Relaxed structures: amorphous SiO2/HfO2 with an oxide layer of 50% Ca and 50% Mo

Each slab has the added oxide between SiO2 below and HfO2 above. Learned potentials melted, quenched and relaxed it. DFT then relaxed only its middle, for up to 12 steps.

A slab (Ca4Hf24Mo4O112Si24), relaxed in r2SCAN:
168
Lattice="10.5 0 0 0 10.5 0 0 0 30" pbc="T T F"
O 3.696 0.195 5.384
O 1.957 2.213 5.422
O 0.95 10.071 5.471
O 6.264 9.827 5.584
Si 2.177 0.62 5.844
O 9.173 5.46 5.848
O 7.103 7.134 5.758
O 8.821 9.131 5.767
O 6.562 4.452 5.852
O 1.336 4.87 5.938
O 0.394 7.495 6.099
Si 5.102 0.3 6.241
O 3.919 3.954 6.197
Si 7.304 8.705 6.212
Si 2.313 3.588 6.288
Si 7.601 5.665 6.295
Si 10.387 9.056 6.255
O 5.554 1.892 6.36
Si 0.138 5.901 6.449
Si 5.445 3.518 6.655
O 2.238 0.575 7.453
O 4.855 10.169 7.725
O 2.057 3.175 7.836
O 6.982 8.707 7.826
O 10.259 9.547 7.798
O 7.612 5.646 7.917
O 0.058 5.784 8.063
O 5.776 3.847 8.245
Si 1.889 1.726 8.52
O 4.657 7.613 8.63
Si 5.565 8.991 8.591
O 0.335 1.472 8.916
Si 6.919 4.729 9.049
O 2.098 7.127 9.051
Si 10.296 10.442 9.126
Si 0.806 6.231 9.404
O 8.046 3.747 9.697
Si 3.447 7.687 9.738
O 8.815 0.122 9.849
O 2.736 1.389 9.893
O 3.268 9.274 10.079
O 5.99 9.386 10.066
O 0.645 9.631 10.219
O 1.284 4.959 10.281
O 6.517 5.721 10.264
O 10.194 7.025 10.278
Si 3.142 0.167 10.908
O 3.793 6.879 11.081
Si 8.47 3.401 11.218
Si 8.447 0.457 11.411
O 10.054 3.422 11.465
O 4.597 0.46 11.586
O 7.909 1.962 11.597
Si 5.743 9.778 11.608
Si 0.755 4.481 11.732
Si 7.056 5.887 11.798
Si 0.558 9.796 11.828
Si 9.885 7.045 11.867
O 8.259 6.979 11.993
O 7.243 10.131 12.089
O 2.044 10.394 12.142
O 9.844 0.278 12.233
O 7.675 4.421 12.237
O 0.081 5.741 12.526
O 0.186 8.343 12.493
O 5.183 8.584 12.498
O 1.96 3.873 12.56
Si 4.471 7.115 12.571
O 5.747 6.066 12.697
O 3.434 6.978 13.723
Si 2.559 3.559 14.043
O 4.105 3.427 14.112
Ca 6.24 3.487 14.241
O 1.796 2.097 14.37
Ca 1.939 7.989 14.847
O 6.985 7.327 14.863
O 7.027 1.473 14.98
O 1.856 4.6 15.112
O 0.472 10.053 15.224
O 0.017 6.859 15.305
O 3.175 10.113 15.299
Mo 1.794 0.676 15.501
O 9.537 4.219 15.675
O 6.628 4.852 15.95
Mo 0.341 5.255 15.984
O 7.745 9.567 16.345
Mo 6.879 6.534 16.351
Mo 7.191 0.706 16.55
Ca 10.009 8.743 17.006
O 1.756 1.256 17.134
O 5.469 0.78 17.21
O 8.508 6.826 17.22
O 5.409 7.172 17.224
O 1.941 7.929 17.153
O 8.598 1.517 17.287
Ca 4.064 9.172 17.277
O 0.684 5.405 17.717
O 3.541 5.536 18.928
Hf 1.921 6.845 18.921
O 10.472 10.478 18.897
O 3.477 0.125 19.015
O 6.897 5.461 19.008
O 7.073 0.178 19.097
O 3.472 2.644 19.075
O 6.947 2.669 19.084
O 10.379 7.717 19.054
O 3.658 8.046 19.146
O 0.039 2.592 19.179
O 6.962 7.998 19.234
Hf 1.753 1.327 19.35
Hf 5.249 1.361 19.347
Hf 8.539 6.709 19.33
Hf 8.791 1.337 19.384
Hf 5.24 6.627 19.425
O 1.531 5.11 20.298
Hf 3.41 4.09 20.448
O 8.93 5.043 20.381
Hf 6.964 3.989 20.522
Hf 0.007 9.176 20.556
Hf 0.038 3.881 20.713
Hf 3.484 9.322 20.703
Hf 7.019 9.353 20.7
O 5.191 5.062 20.771
O 8.833 10.337 20.829
O 1.693 10.379 20.784
O 5.241 10.38 20.777
O 1.77 7.865 20.884
O 1.797 2.627 21.037
O 5.254 2.605 21.002
O 8.7 2.611 21.036
O 8.751 7.85 21.041
O 5.23 7.87 21.083
O 3.49 0.876 22.655
O 6.995 0.876 22.656
O 10.493 0.875 22.657
O 3.498 6.127 22.656
O 6.999 6.126 22.652
O 10.495 6.125 22.654
O 3.498 8.655 22.85
O 6.996 8.654 22.847
O 3.499 3.403 22.856
O 7.001 3.405 22.853
O 10.498 3.404 22.854
O 10.498 8.653 22.85
Hf 1.747 2.292 23.141
Hf 5.25 2.293 23.14
Hf 8.748 2.291 23.142
Hf 1.748 7.543 23.137
Hf 5.247 7.542 23.135
Hf 8.747 7.542 23.135
Hf 3.499 4.878 24.242
Hf 7.001 4.881 24.24
Hf 10.498 4.878 24.242
Hf 3.496 10.129 24.24
Hf 6.996 10.126 24.239
Hf 10.496 10.128 24.24
O 1.745 0.923 24.614
O 5.244 0.924 24.612
O 8.746 0.924 24.617
O 1.749 6.173 24.61
O 5.25 6.174 24.609
O 8.748 6.177 24.613
O 1.747 3.731 24.67
O 5.251 3.734 24.666
O 8.749 3.735 24.667
O 1.747 8.983 24.662
O 5.247 8.982 24.663
O 8.745 8.983 24.659

A slab (Ca4Hf24Mo4O112Si24), relaxed in r2SCAN:
168
Lattice="10.5 0 0 0 10.5 0 0 0 30" pbc="T T F"
O 6.327 1.685 5.437
O 8.274 3.358 5.356
O 5.627 4.313 5.671
O 10.084 5.055 5.765
O 4.597 10.316 5.797
O 1.891 0.118 5.896
Si 6.782 3.162 5.928
O 0.167 2.249 6.071
Si 9.652 3.538 6.212
O 1.067 7.062 6.218
O 9.02 7.674 6.238
O 9.786 10.264 6.197
O 7.184 9.766 6.3
Si 5.993 0.391 6.365
O 3.271 8.268 6.437
O 3.303 5.57 6.513
Si 3.222 9.884 6.518
Si 0.534 0.724 6.6
Si 10.114 6.482 6.576
Si 8.67 9.215 6.728
Si 4.653 4.762 6.937
Si 2.508 6.942 6.93
O 6.888 3.154 7.556
O 4.352 3.371 7.774
O 9.363 3.619 7.795
O 5.704 0.952 7.889
O 5.41 5.811 7.903
O 3.261 10.345 8.07
O 0.81 0.624 8.229
O 9.987 6.098 8.168
O 8.748 9.251 8.35
Si 5.638 2.513 8.362
O 2.224 7.022 8.522
Si 9.175 4.836 8.834
O 6.569 7.898 8.847
Si 2.168 0.381 9.119
O 7.698 5.417 9.098
Si 6.348 6.304 9.103
Si 7.691 8.866 9.546
O 2.736 1.772 9.779
O 5.938 2.718 9.885
Si 2.266 6.551 10.059
O 9.678 4.199 10.221
O 3.33 5.366 10.207
O 6.97 10.182 10.202
O 1.769 9.881 10.323
O 5.774 5.82 10.542
O 4.314 9.9 10.719
O 0.901 6.054 10.753
O 8.251 8.053 10.883
O 2.894 7.664 11.083
Si 2.81 2.619 11.16
Si 4.546 5.012 11.205
Ca 7.443 2.093 11.281
O 1.494 3.526 11.273
Si 0.298 4.627 11.332
Si 2.934 9.291 11.283
Si 5.77 10.145 11.399
O 4.141 3.481 11.54
O 6.032 8.703 12.166
O 5.968 0.901 12.296
O 2.765 1.497 12.352
Si 7.536 8.133 12.373
O 10.115 4.689 12.736
O 4.728 5.677 12.738
O 2.713 9.428 12.859
O 8.78 1.509 13.111
O 7.278 6.684 13.102
O 8.374 9.206 13.273
O 0.254 10.205 13.4
Ca 3.104 7.262 13.555
Si 9.172 0.073 13.661
Mo 1.797 0.733 13.71
Si 6.004 5.922 13.786
O 0.903 2.12 14.218
Ca 9.52 3.533 14.374
O 6.386 4.558 14.563
O 2.116 5.38 14.771
O 5.261 6.987 14.835
O 2.715 0.361 15.12
O 9.876 6.048 15.225
O 1.612 7.925 15.167
O 9.106 0.211 15.346
Mo 1.001 6.335 15.714
Hf 5.746 3.667 16.38
O 0.432 3.912 16.463
Si 5.198 6.728 16.474
O 4.609 5.251 16.698
O 4.419 2.33 16.786
Ca 2.531 9.417 16.788
O 7.515 2.912 16.93
O 7.888 8.914 16.909
Mo 9.22 10.01 17.016
O 4.145 7.781 17.132
O 0.255 9.125 17.099
O 0.507 1.359 17.16
O 6.615 6.774 17.239
O 1.093 6.416 17.572
Mo 0.574 2.908 17.836
O 8.763 0.746 18.293
O 2.828 0.487 18.425
Hf 4.061 1.986 18.72
O 2.195 3.32 18.692
O 5.765 3.716 18.681
O 5.911 1.154 18.802
O 9.551 3.367 18.824
Hf 7.462 7.761 18.795
Hf 7.487 2.409 18.854
O 5.809 9.012 18.885
O 2.301 8.464 19.029
O 9.267 8.892 18.957
Hf 0.397 7.586 19.1
Hf 4.255 7.68 19.213
O 8.978 6.38 19.288
O 3.729 5.841 19.854
O 6.1 6.636 19.872
O 0.585 0.74 20.182
Hf 5.605 4.808 20.331
O 0.782 5.964 20.27
Hf 2.313 10.191 20.277
Hf 2.264 4.574 20.418
Hf 9.49 4.788 20.392
Hf 5.915 10.338 20.413
Hf 9.337 10.316 20.425
O 4.063 0.826 20.567
O 7.692 1.04 20.586
O 7.57 3.887 20.609
O 4.025 3.5 20.81
O 7.548 8.885 20.829
O 0.55 3.554 20.923
O 0.506 8.754 20.861
O 4.1 8.791 20.872
O 2.312 4.739 22.494
O 5.813 4.743 22.495
O 9.305 4.743 22.496
O 2.312 9.988 22.489
O 5.813 9.991 22.491
O 9.303 9.992 22.49
O 2.315 2.212 22.685
O 5.817 2.215 22.69
O 9.315 2.216 22.688
O 2.314 7.462 22.687
O 5.815 7.464 22.691
O 9.313 7.465 22.689
Hf 0.565 3.328 22.977
Hf 4.065 3.328 22.976
Hf 7.564 3.333 22.979
Hf 0.565 8.576 22.972
Hf 4.066 8.577 22.974
Hf 7.564 8.582 22.976
Hf 2.315 0.74 24.072
Hf 5.816 0.742 24.076
Hf 9.314 0.743 24.075
Hf 2.315 5.991 24.077
Hf 5.816 5.992 24.08
Hf 9.313 5.993 24.08
O 0.563 4.697 24.448
O 4.065 4.697 24.45
O 0.562 9.947 24.442
O 4.064 9.946 24.445
O 0.566 1.888 24.501
O 4.064 1.887 24.502
O 7.566 1.889 24.503
O 7.562 4.699 24.458
O 0.565 7.139 24.502
O 4.064 7.139 24.504
O 7.566 7.141 24.505
O 7.563 9.948 24.452

A slab (Ca4Hf24Mo4O112Si24), relaxed in r2SCAN:
168
Lattice="10.5 0 0 0 10.5 0 0 0 30" pbc="T T F"
O 10.432 10.447 5.17
O 2.629 0.649 5.27
O 0.204 5.222 5.268
O 7.85 9.579 5.293
O 0.784 2.546 5.448
O 2.8 4.302 5.387
O 5.471 4.987 5.499
O 8.093 5.905 5.459
O 9.876 7.841 5.621
O 6.049 7.687 5.652
O 5.212 10.276 5.667
Si 1.084 0.961 5.751
Si 1.238 4.073 5.849
Si 9.383 9.387 5.863
O 4.524 2.376 5.983
Si 6.55 6.152 5.966
Si 9.622 6.257 5.968
Si 4.026 0.804 6.139
Si 4.257 4.004 6.082
Si 6.425 9.243 6.051
O 1.032 0.646 7.339
O 1.184 4.244 7.461
O 9.28 9.691 7.468
O 4.113 4.438 7.64
O 6.723 6.075 7.56
O 9.85 6.064 7.587
O 3.598 0.367 7.672
O 6.734 9.429 7.653
Si 8.024 10.09 8.416
Si 2.177 0.593 8.461
O 7.815 1.216 8.507
Si 0.467 5.274 8.481
O 5.628 2.714 8.786
Si 6.365 6.463 9.022
Si 4.762 4.028 9.054
O 2.136 2.038 9.216
O 1.605 6.144 9.235
O 5.185 7.53 9.232
Si 6.937 2.075 9.556
O 10.022 4.596 9.627
O 1.82 10 9.613
O 5.775 5.106 9.731
O 7.722 6.968 9.707
O 8.268 9.623 9.931
O 7.869 3.229 10.225
O 3.719 3.8 10.269
Si 2.821 2.48 10.613
O 6.394 1.107 10.705
Si 9.021 4.194 10.838
Si 1.919 6.523 10.8
Si 4.778 7.641 10.806
O 3.81 1.294 11.027
O 4.462 9.18 10.992
O 3.516 6.677 11.082
O 1.222 7.938 11.103
Si 1.319 9.54 11.112
Si 7.693 6.922 11.333
Si 8.778 9.623 11.477
O 10.338 10.082 11.491
O 8.174 5.397 11.612
O 1.298 5.404 11.742
O 6.074 7.078 11.695
O 1.86 2.837 11.825
O 8.623 8.063 11.946
Si 3.952 10.429 11.877
O 9.915 3.56 12.009
O 2.403 10.041 12.239
Si 6.539 1 12.347
Ca 5.778 4.375 12.395
O 7.884 0.045 12.456
Si 0.924 4.005 12.483
O 5.179 0.186 12.901
O 6.572 2.418 13.002
O 4.021 4.729 13.758
O 1.084 4.164 14.036
O 6.942 4.888 14.179
O 8.051 8.019 14.852
O 5.087 7.365 15.338
O 9.076 3.933 15.494
Mo 3.787 4.548 15.488
O 10.247 6.492 15.745
O 3.615 2.829 15.783
Mo 7.392 4.464 15.782
O 10.17 9.353 15.839
Hf 0.493 4.483 15.949
O 3.873 9.723 15.862
Mo 9.22 7.895 16.064
O 5.306 4.949 16.197
O 2.371 5.56 16.169
Ca 10.003 1.027 16.368
Ca 5.064 1.178 16.386
O 0.842 2.671 16.404
O 6.842 2.87 16.549
Mo 4.944 8.528 16.546
O 7.63 6.046 16.617
O 6.436 9.652 16.591
O 3.603 7.995 17.932
O 8.706 8.063 17.947
O 0.684 4.783 18.094
O 3.505 0.723 18.188
O 8.592 0.938 18.162
O 0.768 0.567 18.26
Ca 2.129 2.561 18.253
O 3.373 4.442 18.315
O 1.05 7.947 18.316
O 6.119 7.869 18.292
O 6.09 0.97 18.435
O 8.573 4.351 18.375
Hf 2.241 6.104 18.474
Hf 7.35 9.79 18.569
O 6.128 4.537 18.677
Hf 7.4 6.11 18.733
Hf 2.23 9.676 18.663
Hf 7.301 2.719 18.766
Hf 10.014 0.916 19.832
Hf 10.058 4.372 19.806
Hf 10.137 7.937 19.775
Hf 4.802 7.866 19.893
Hf 4.67 0.995 19.961
Hf 4.576 4.257 19.964
O 3.648 6.262 19.974
O 8.979 6.271 19.971
O 8.896 9.608 19.96
O 8.816 2.572 20.118
O 3.623 9.583 20.118
O 3.491 2.571 20.221
O 0.797 2.665 20.229
O 0.988 6.137 20.215
O 5.994 2.637 20.281
O 0.944 9.636 20.337
O 6.197 9.704 20.277
O 6.351 6.467 20.467
O 10.254 4.487 21.931
O 4.93 4.682 21.948
O 4.96 8.003 21.892
O 10.228 0.831 21.99
O 10.228 7.871 21.964
O 5.064 0.974 22.115
O 2.33 4.477 22.117
O 2.252 7.939 22.058
O 2.269 0.821 22.203
Hf 1.429 2.685 22.344
O 7.524 4.178 22.407
Hf 1.223 6.14 22.363
Hf 1.141 9.636 22.427
Hf 6.256 9.634 22.35
Hf 6.465 6.004 22.534
O 7.5 8.03 22.578
O 7.575 0.546 23.003
Hf 6.377 2.483 23.493
Hf 3.739 7.912 23.472
Hf 9.103 4.363 23.591
Hf 3.859 4.613 23.626
Hf 9.161 7.705 23.628
Hf 3.791 0.726 23.724
Hf 9.336 1.026 23.724
O 3.015 2.69 23.795
O 0.1 2.689 23.87
O 10.409 6.116 23.932
O 5.088 6.442 23.908
O 5.035 9.449 23.92
O 2.596 6.23 23.961
O 2.485 9.573 24.033
O 7.969 6.056 24.051
O 10.008 9.6 24.076
O 8.187 2.636 24.432
O 5.547 3.969 24.412
O 5.317 1.416 24.732

A slab (Ca4Hf24Mo4O112Si24), relaxed in r2SCAN:
168
Lattice="10.5 0 0 0 10.5 0 0 0 30" pbc="T T F"
O 8.019 7.15 5.35
O 6.321 9.27 5.455
O 5.318 6.712 5.602
O 4.869 4.063 5.743
O 8.17 0.663 5.805
Si 6.573 7.713 5.928
O 5.598 1.404 5.977
O 0.346 6.641 5.997
Si 6.651 0.181 6.242
O 3.066 2.214 6.155
O 2.818 5.676 6.248
Si 4.449 5.534 6.342
O 0.367 1.914 6.393
Si 9.285 6.987 6.388
Si 4.62 2.615 6.475
O 8.524 3.012 6.574
Si 9.27 1.555 6.67
O 1.88 10.378 6.72
Si 1.857 1.486 6.952
Si 1.638 6.504 6.999
O 9.398 8.479 7.041
O 8.886 5.684 7.271
O 2.342 7.92 7.319
O 6.735 7.722 7.548
Si 8.494 4.187 7.687
O 6.513 10.289 7.84
O 4.791 5.529 7.938
O 9.37 0.597 7.994
Si 1.972 9.331 7.954
O 4.869 2.918 8.076
Si 9.541 9.507 8.297
O 7.057 4.287 8.387
O 2.27 1.735 8.54
O 1.124 5.967 8.465
O 9.59 3.572 8.715
Si 5.484 4.293 8.732
Si 6.81 8.898 8.658
O 0.569 9.319 8.79
O 3.149 9.835 8.946
O 8.325 9.066 9.281
Si 2.63 0.738 9.782
O 2.565 4.561 9.931
O 5.872 8.382 9.88
Si 1.494 5.787 10.01
Si 10.045 3.761 10.325
O 5.258 4.057 10.252
O 3.403 1.908 10.645
O 0.06 5.295 10.623
O 2.111 7.053 10.809
O 1.533 0.292 10.891
Si 2.563 3.286 10.944
O 0.905 2.961 10.957
O 8.697 3.386 11.153
Si 5.564 7.717 11.332
O 5.137 6.156 11.563
Si 4.956 4.55 11.732
O 4.205 8.469 11.827
Si 2.724 7.821 12.132
O 3.485 3.958 12.169
O 6.983 7.835 12.16
Si 1.366 0.065 12.505
Si 7.806 3.827 12.47
O 8.197 5.413 12.53
O 6.156 3.844 12.552
O 1.738 8.986 12.617
O 10.491 0.431 13.226
Si 7.714 6.787 13.191
O 2.838 6.732 13.322
O 2.489 0.945 13.376
O 8.177 2.876 13.672
O 8.99 7.342 14.015
O 6.563 6.491 14.32
Ca 9.494 9.51 14.623
Ca 10.032 2.439 14.727
O 6.929 9.357 14.859
O 4.31 8.184 14.951
O 4.542 1.483 15.104
Ca 6.74 1.886 15.139
O 0.94 7.98 15.139
Mo 2.831 1.257 15.196
Mo 2.925 6.494 15.203
O 1.482 5.363 15.266
Mo 6.017 7.955 15.331
O 4.198 5.409 15.351
Hf 10.169 6.267 15.397
O 1.679 2.634 15.535
O 8.649 0.855 15.704
O 9.338 4.498 15.837
O 2.345 10.232 15.895
O 2.913 7.344 16.846
O 6.429 7.515 16.945
Hf 1.231 8.642 17.018
O 10.221 9.921 17.003
O 10.225 7.066 17.122
Si 9.247 0.704 17.223
O 7.023 2.618 17.22
O 3.152 1.865 17.307
O 10.036 2.127 17.431
Hf 1.52 3.484 17.718
Hf 8.592 3.877 17.741
O 2.508 5.031 18.05
O 8.114 5.652 18.413
O 8.224 0.339 18.459
O 10.433 4.406 18.543
O 2.056 10.28 18.62
O 4.887 0.279 18.74
O 5.051 5.562 18.709
O 1.347 7.703 18.892
O 4.869 8.039 18.878
Mo 3.227 1.198 19.01
O 8.407 8.056 18.956
Hf 6.66 1.721 19.064
Hf 3.29 6.732 19.062
Hf 9.918 6.667 19.237
Hf 6.638 6.941 19.161
O 2.02 2.538 19.468
O 4.858 2.626 19.604
O 8.023 3.028 19.585
Hf 8.489 9.564 20.34
Hf 4.974 4.494 20.38
Hf 4.923 9.401 20.383
Hf 1.327 9.33 20.451
O 10.146 8.297 20.615
O 3.139 8.356 20.596
O 6.668 8.43 20.629
O 6.763 0.472 20.731
O 3.358 5.599 20.738
O 10.234 0.323 20.755
O 3.248 0.466 20.787
Ca 9.992 3.423 20.773
O 6.552 5.668 20.793
O 10.127 5.633 20.854
O 1.456 4.417 22.483
O 4.952 4.418 22.486
O 8.461 4.42 22.485
O 1.452 9.668 22.478
O 4.962 9.669 22.479
O 8.456 9.67 22.478
O 1.46 1.696 22.666
O 4.955 1.697 22.671
O 8.458 1.696 22.672
O 1.457 6.942 22.676
O 4.957 6.944 22.674
O 8.455 6.945 22.674
Hf 3.206 0.579 22.957
Hf 6.706 0.579 22.96
Hf 10.208 0.577 22.958
Hf 3.206 5.825 22.968
Hf 6.705 5.829 22.965
Hf 10.206 5.826 22.968
Hf 1.459 3.161 24.064
Hf 4.956 3.161 24.067
Hf 8.46 3.161 24.065
Hf 1.456 8.412 24.063
Hf 4.957 8.413 24.062
Hf 8.456 8.416 24.063
O 3.202 4.452 24.442
O 6.707 4.455 24.436
O 10.211 4.454 24.442
O 3.204 9.702 24.425
O 6.708 9.708 24.434
O 10.206 9.706 24.433
O 3.206 2.008 24.491
O 6.706 2.015 24.488
O 10.21 2.012 24.485
O 3.209 7.262 24.494
O 6.705 7.265 24.491
O 10.205 7.264 24.491

A slab (Ca4Hf24Mo4O112Si24), relaxed in r2SCAN:
168
Lattice="10.5 0 0 0 10.5 0 0 0 30" pbc="T T F"
O 5.676 0.878 5.254
O 5.989 3.707 5.386
O 4.788 8.552 5.47
O 7.83 5.786 5.662
O 5.156 6.067 6.017
Si 5.959 2.256 6.136
O -0.001 6.681 6.109
O 2.629 6.923 6.149
Si 5.198 10.013 6.073
Si 6.423 5.077 6.162
Si 4.192 7.309 6.376
O 2.158 2.069 6.531
O 1.403 4.589 6.526
Si 8.938 6.659 6.516
O 8.448 8.192 6.51
O 8.978 0.225 6.745
O 3.774 10.405 6.742
O 7.445 2.252 6.76
Si 1.363 6.176 6.849
O 10.113 2.678 7.052
O 6.44 9.789 7.094
O 4.737 2.256 7.236
Si 1.163 3.161 7.212
Si 3.377 1.341 7.326
Si 8.029 9.513 7.302
Si 8.837 1.728 7.357
O 6.666 4.734 7.756
O 8.926 6.031 8.027
O 4.245 7.67 7.974
O 1.363 6.406 8.477
O 6.693 7.176 8.597
Si 7.486 5.762 8.71
O 2.813 1.052 8.824
O 1.645 3.34 8.768
O 8.263 9.516 8.913
O 8.643 1.626 8.964
Si 5.213 7.354 9.214
Si 7.779 0.43 9.68
O 6.215 0.902 9.763
Si 2.54 2.358 9.773
Si 1.093 6.43 10.042
O 4.732 6.034 10.093
O 7.862 5.225 10.166
O 4.061 2.67 10.296
O 5.121 8.614 10.271
O 10.408 7.452 10.455
O 0.707 4.969 10.585
Si 5.513 1.994 10.849
O 2.424 6.929 10.834
O 1.401 2.35 10.97
O 6.683 3.129 10.952
O 8.289 0.16 11.188
O 9.377 3.28 11.446
Si 0.467 3.643 11.421
Si 7.876 4.122 11.379
Si 3.771 6.23 11.419
Si 4.856 8.763 11.877
Si 10.29 7.975 11.979
O 0.749 9.276 12.153
O 5.3 1.332 12.257
O 3.29 4.978 12.32
O 8.701 8.326 12.298
O 3.51 9.559 12.322
O 4.582 7.236 12.403
Si 7.848 9.73 12.442
O 6.263 9.262 12.577
O 7.721 4.854 12.765
O 0.989 3.828 12.971
O 0.114 6.798 13.047
Si 2.064 9.703 13.092
Ca 10.189 1.288 13.317
Si 2.343 4.512 13.572
O 8.233 0.109 13.701
O 1.708 0.593 13.701
Ca 8.341 6.488 13.903
Ca 6.142 0.925 14.193
O 2.019 8.484 14.265
O 3.275 3.426 14.39
O 1.941 5.628 14.688
O 6.249 3.088 14.991
Mo 0.802 7.32 14.977
O 9.821 2.695 15.055
O 9.802 8.152 15.062
O 4.884 5.482 15.414
Mo 4.745 3.776 15.493
O 9.725 5.498 15.513
O 4.617 1.087 16.02
Mo 9.796 3.889 16.293
O 6.943 10.358 16.368
O 1.221 7.271 16.683
Ca 2.651 5.558 17.122
Mo 5.491 0.165 17.229
O 4.248 3.606 17.209
O 8.289 3.567 17.194
O 0.844 3.763 17.206
O 4.58 9.116 17.364
O 5.667 1.522 18.591
O 2.777 7.129 18.94
O 9.782 2.001 19.039
O 2.659 1.964 19.073
O 2.701 4.482 19.119
O 6.259 7.162 19.06
O 9.684 7.228 19.086
O 6.334 9.675 19.097
O 9.72 9.678 19.111
O 6.232 4.193 19.192
O 9.767 4.517 19.182
O 2.643 9.635 19.197
Hf 4.374 3.135 19.327
Hf 8.126 3.297 19.298
Hf 0.972 3.141 19.419
Hf 0.945 8.415 19.416
Hf 4.452 8.364 19.358
Hf 7.983 8.345 19.515
Hf 9.687 0.572 20.548
O 7.808 1.69 20.534
Hf 6.151 0.529 20.607
Hf 2.682 0.569 20.602
Hf 6.211 5.743 20.583
Hf 2.748 5.822 20.637
Hf 9.739 5.86 20.649
O 4.487 1.706 20.833
O 4.482 6.916 20.841
O 1.018 6.979 20.833
O 0.939 1.673 20.881
O 7.95 6.938 20.937
O 4.434 4.403 21.032
O 8.015 4.428 21.042
O 4.497 9.637 21.009
O 0.992 4.42 21.07
O 0.908 9.652 21.06
O 7.965 9.671 21.082
O 2.714 0.307 22.731
O 6.213 0.311 22.732
O 9.706 0.312 22.732
O 2.715 5.557 22.73
O 6.212 5.56 22.73
O 9.706 5.561 22.731
O 2.718 3.031 22.922
O 6.218 3.034 22.928
O 9.718 3.035 22.928
O 2.719 8.282 22.924
O 6.219 8.284 22.928
O 9.717 8.286 22.928
Hf 0.968 4.148 23.215
Hf 4.468 4.149 23.215
Hf 7.967 4.151 23.218
Hf 0.969 9.398 23.215
Hf 4.469 9.398 23.216
Hf 7.967 9.401 23.219
Hf 2.718 1.562 24.315
Hf 6.218 1.563 24.318
Hf 9.717 1.565 24.317
Hf 2.719 6.811 24.313
Hf 6.218 6.811 24.317
Hf 9.717 6.814 24.316
O 0.965 0.269 24.685
O 4.469 0.268 24.687
O 7.963 0.272 24.692
O 0.971 2.71 24.741
O 4.466 2.71 24.742
O 7.969 2.713 24.743
O 0.965 5.519 24.683
O 4.468 5.517 24.686
O 7.963 5.521 24.69
O 0.971 7.959 24.741
O 4.467 7.959 24.742
O 7.969 7.962 24.744
